Relaxed surfaces of LiCu3 (P63/mmc)

Miller indices refer to the conventional cell with roughly a = 5.1 Å, c = 12.4 Å. A slab's termination, or an adsorbate's site, needn't be the most stable one. Unless it was free, the lattice is the bulk crystal's, which may come from another functional.

A (0001) slab (18 Cu and 6 Li atoms), relaxed in r2SCAN with the first 8 atoms held:
24
Lattice="5.0663 0 0 -2.5332 4.3876 0 0 0 24.5618" pbc="T T F"
Cu 0 1.463 11.221
Cu -1.266 3.656 11.221
Cu 1.266 3.656 11.221
Li 2.533 1.463 11.253
Li 0 0 13.308
Cu -1.252 2.202 13.308
Cu 1.252 2.202 13.308
Cu 0 4.37 13.308
Li 0 0 6.475
Cu -1.257 2.199 7.175
Cu 1.257 2.199 7.175
Cu 0 4.377 7.175
Cu 1.246 0.719 9.147
Cu 3.821 0.719 9.147
Cu 2.533 2.949 9.147
Li 0 2.925 9.192
Li 2.533 1.463 15.32
Cu 0 1.487 15.399
Cu -1.245 3.644 15.399
Cu 1.245 3.644 15.399
Cu 1.28 0.739 17.363
Cu 3.786 0.739 17.363
Cu 2.533 2.909 17.363
Li 0 2.925 18.067

A (0001) slab (18 Cu and 6 Li atoms), relaxed in r2SCAN:
24
Lattice="5.0663 0 0 -2.5332 4.3876 0 0 0 24.5535" pbc="T T F"
Li 0 2.925 6.567
Cu 1.254 0.724 7.18
Cu 3.812 0.724 7.18
Cu 2.533 2.94 7.18
Li 0 0 9.195
Cu -1.255 2.2 9.171
Cu 1.255 2.2 9.171
Cu 0 4.375 9.171
Cu 1.266 0.731 11.243
Cu 3.8 0.731 11.243
Li 0 2.925 11.241
Cu 2.533 2.926 11.243
Cu 0 1.462 13.311
Li 2.533 1.463 13.313
Cu -1.267 3.657 13.311
Cu 1.267 3.657 13.311
Li 0 0 15.358
Cu 2.533 0.013 15.383
Cu 1.278 2.187 15.383
Cu 3.789 2.187 15.383
Cu 0 1.448 17.374
Cu -1.279 3.664 17.374
Cu 1.279 3.664 17.374
Li 2.533 1.463 17.986

A (10-10) slab (54 Cu and 18 Li atoms), relaxed in r2SCAN:
72
Lattice="5.0663 0 0 0 12.4766 0 0 0 27.3027" pbc="T T F"
Li 0 9.357 6.661
Cu 2.533 9.357 7.339
Cu 1.242 7.306 7.898
Cu 3.825 7.306 7.898
Cu 1.242 11.409 7.898
Cu 3.825 11.409 7.898
Li 2.533 1.238 8.013
Li 2.533 5.001 8.013
Cu 0 0.989 8.595
Cu 0 5.249 8.595
Cu 1.226 3.119 9.278
Cu 3.841 3.119 9.278
Cu 1.234 9.357 9.327
Cu 3.832 9.357 9.327
Cu 2.533 7.229 10.008
Li 0 7.287 10.043
Li 0 11.428 10.043
Cu 2.533 11.486 10.008
Cu 1.294 1.049 10.684
Cu 3.772 1.049 10.684
Cu 1.294 5.19 10.684
Cu 3.772 5.19 10.684
Li 2.533 3.119 11.438
Cu 0 3.119 11.462
Cu 0 9.357 11.506
Li 2.533 9.357 11.457
Cu 1.269 7.261 12.204
Cu 3.797 7.261 12.204
Cu 1.269 11.454 12.204
Cu 3.797 11.454 12.204
Cu 2.533 1.034 12.908
Li 0 1.065 12.882
Li 0 5.173 12.882
Cu 2.533 5.204 12.908
Cu 1.251 9.357 13.648
Cu 3.816 9.357 13.648
Cu 1.283 3.119 13.655
Cu 3.784 3.119 13.655
Cu 0 7.273 14.395
Li 2.533 7.303 14.421
Cu 0 11.442 14.395
Li 2.533 11.412 14.421
Cu 1.264 1.023 15.099
Cu 3.803 1.023 15.099
Cu 1.264 5.215 15.099
Cu 3.803 5.215 15.099
Li 0 3.119 15.846
Cu 2.533 3.119 15.797
Cu 2.533 9.357 15.841
Li 0 9.357 15.865
Cu 1.239 7.287 16.619
Cu 3.827 7.287 16.619
Cu 1.239 11.428 16.619
Cu 3.827 11.428 16.619
Cu 0 0.991 17.294
Li 2.533 1.048 17.26
Cu 0 5.248 17.294
Li 2.533 5.19 17.26
Cu 1.299 3.119 17.976
Cu 3.767 3.119 17.976
Cu 1.307 9.357 18.025
Cu 3.759 9.357 18.025
Cu 2.533 7.228 18.707
Cu 2.533 11.487 18.707
Li 0 7.476 19.289
Li 0 11.239 19.289
Cu 1.291 1.068 19.404
Cu 3.775 1.068 19.404
Cu 1.291 5.17 19.404
Cu 3.775 5.17 19.404
Cu 0 3.119 19.963
Li 2.533 3.119 20.642

A (10-11) slab (54 Cu and 18 Li atoms), relaxed in r2SCAN with the first 24 atoms held:
72
Lattice="5.0663 0 0 2.5332 13.2256 0 0 0 25.8776" pbc="T T F"
Li 2.533 12.289 11.219
Cu 5.066 12.258 11.209
Cu 2.533 9.827 11.903
Li 5.066 9.796 11.893
Cu 1.281 0.756 12.599
Cu 3.785 0.756 12.599
Li 5.066 2.94 12.583
Cu 2.533 2.971 12.594
Cu 1.266 5.16 12.588
Cu 3.8 5.16 12.588
Li 2.533 7.372 12.591
Cu 5.066 7.366 12.607
Cu 3.8 11.53 13.278
Cu 6.332 11.53 13.278
Cu 3.8 9.099 13.974
Cu 6.332 9.099 13.974
Cu 2.533 0.037 14.644
Li 5.066 0.031 14.66
Cu 1.267 2.243 14.663
Cu 3.799 2.243 14.663
Cu 5.066 4.432 14.657
Li 2.533 4.463 14.668
Cu 3.815 6.647 14.652
Cu 6.318 6.647 14.652
Li 2.531 0.678 6.796
Cu 5.064 0.635 7.326
Li 2.533 11.183 7.403
Li 2.532 4.439 7.764
Li 5.066 8.835 7.945
Cu 5.067 11.43 7.915
Cu 1.264 2.297 8.505
Cu 3.797 2.297 8.506
Cu 5.064 4.464 8.539
Cu 3.813 6.598 8.539
Cu 6.317 6.599 8.54
Cu 2.533 8.731 8.594
Cu 3.803 13.018 9.151
Cu 6.328 13.018 9.152
Cu 3.79 10.523 9.767
Cu 6.343 10.522 9.766
Li 2.531 1.493 10.527
Cu 5.064 1.513 10.543
Cu 1.291 3.721 10.511
Cu 3.774 3.722 10.511
Cu 2.533 5.871 10.52
Cu 3.821 8.114 10.534
Cu 6.313 8.114 10.534
Li 5.066 5.919 10.563
Cu 2.532 10.792 15.35
Li 5.066 10.804 15.371
Li 2.534 8.351 16.05
Cu 5.068 8.399 16.071
Li 2.533 1.48 16.685
Cu 5.067 1.535 16.743
Cu 1.242 3.699 16.736
Cu 3.825 3.698 16.736
Cu 2.534 5.942 16.722
Li 5.067 5.946 16.715
Cu 3.829 12.497 16.711
Cu 6.3 12.498 16.713
Cu 3.799 10.061 17.474
Cu 6.336 10.061 17.472
Cu 3.805 7.643 18.093
Cu 6.329 7.644 18.093
Cu 2.533 11.875 18.601
Cu 1.298 0.764 18.712
Cu 3.771 0.766 18.713
Cu 2.534 2.953 18.682
Cu 1.277 5.205 18.682
Cu 3.791 5.204 18.682
Li 5.068 2.971 19.296
Li 5.067 11.621 19.266

A (20-21) slab (90 Cu and 30 Li atoms), relaxed in r2SCAN:
120
Lattice="5.0663 0 0 2.5332 25.336 0 0 0 26.0235" pbc="T T F"
Li 5.068 9.349 6.675
Li 2.535 4.856 7.288
Cu 2.534 9.217 7.367
Cu 1.238 7.112 7.549
Cu 3.831 7.113 7.55
Li 2.535 23.741 7.806
Cu 5.068 4.961 7.893
Cu 1.26 2.757 8.238
Cu 3.809 2.757 8.237
Cu 1.241 11.125 8.275
Cu 3.829 11.125 8.276
Cu 5.068 24 8.308
Li 5.069 21.414 8.696
Li 2.536 13.361 8.78
Cu 1.247 0.466 9.165
Cu 3.824 0.466 9.166
Cu 1.236 8.861 9.331
Cu 3.831 8.861 9.332
Cu 5.07 13.012 9.336
Li 2.536 16.996 9.348
Cu 2.536 21.401 9.331
Cu 2.534 6.654 9.612
Li 5.067 6.708 9.665
Cu 3.821 19.279 9.672
Cu 6.317 19.278 9.672
Cu 1.292 4.529 9.935
Cu 3.777 4.529 9.935
Cu 5.069 17.153 10.024
Cu 3.776 23.379 10.197
Cu 6.361 23.379 10.196
Li 2.535 2.324 10.311
Cu 5.068 2.325 10.307
Cu 2.534 10.832 10.366
Li 5.067 10.762 10.398
Cu 3.836 14.969 10.368
Cu 6.302 14.97 10.367
Li 0.001 0.007 11.313
Cu 3.822 21.123 11.344
Cu 6.311 21.124 11.343
Cu 5.068 25.308 11.328
Li 2.533 8.48 11.423
Cu 1.294 12.7 11.423
Cu 3.775 12.7 11.423
Cu 5.066 8.469 11.476
Cu 2.534 18.903 11.745
Cu 1.269 6.279 11.774
Cu 3.797 6.278 11.773
Li 5.067 18.942 11.807
Cu 2.534 4.116 12.105
Li 5.067 4.09 12.079
Cu 3.77 16.78 12.082
Cu 6.366 16.78 12.083
Cu 1.281 1.916 12.448
Cu 3.787 1.917 12.449
Cu 2.534 23.044 12.405
Li 5.067 23.025 12.413
Cu 1.271 10.404 12.525
Cu 3.795 10.405 12.525
Li 2.535 14.611 12.534
Cu 5.068 14.604 12.511
Li 2.531 20.734 13.49
Cu 5.064 20.741 13.512
Cu 3.796 24.94 13.498
Cu 6.338 24.94 13.498
Cu 1.252 8.092 13.575
Cu 3.812 8.092 13.575
Cu 2.532 12.3 13.618
Li 5.066 12.32 13.61
Li 2.532 5.918 13.945
Cu 5.066 5.893 13.919
Cu 3.767 18.565 13.941
Cu 6.363 18.564 13.942
Cu 1.264 3.73 14.25
Li 5.065 16.402 14.217
Cu 3.803 3.73 14.25
Cu 2.532 16.442 14.279
Cu 2.534 1.54 14.547
Li 5.066 1.528 14.6
Cu 3.772 22.645 14.6
Cu 6.358 22.645 14.6
Li 2.532 10.002 14.71
Cu 5.065 10.037 14.695
Cu 3.822 14.221 14.681
Cu 6.31 14.222 14.679
Li 5.065 24.582 15.625
Cu 2.531 7.684 15.716
Li 5.065 7.685 15.712
Cu 3.831 20.375 15.656
Cu 6.296 20.375 15.655
Cu 2.532 24.513 15.657
Cu 1.29 11.966 15.827
Cu 3.772 11.965 15.827
Cu 5.064 18.191 15.999
Cu 1.241 5.479 16.088
Cu 3.823 5.48 16.089
Li 2.533 3.301 16.359
Cu 5.066 3.355 16.411
Cu 3.816 16.067 16.352
Cu 6.312 16.066 16.351
Cu 1.298 1.147 16.693
Cu 3.768 1.147 16.692
Cu 2.531 13.944 16.693
Li 2.53 18.348 16.676
Cu 5.063 22.332 16.688
Cu 1.287 9.542 16.858
Cu 3.776 9.542 16.858
Li 2.531 21.984 17.244
Li 5.064 13.93 17.327
Cu 5.064 11.345 17.715
Cu 3.825 24.22 17.749
Cu 6.304 24.22 17.747
Cu 1.273 7.251 17.786
Cu 3.791 7.252 17.786
Cu 2.532 5.048 18.131
Li 2.531 11.604 18.217
Cu 1.295 2.896 18.474
Cu 3.769 2.896 18.474
Cu 5.065 0.792 18.656
Li 5.064 5.153 18.736
Li 2.532 0.659 19.348
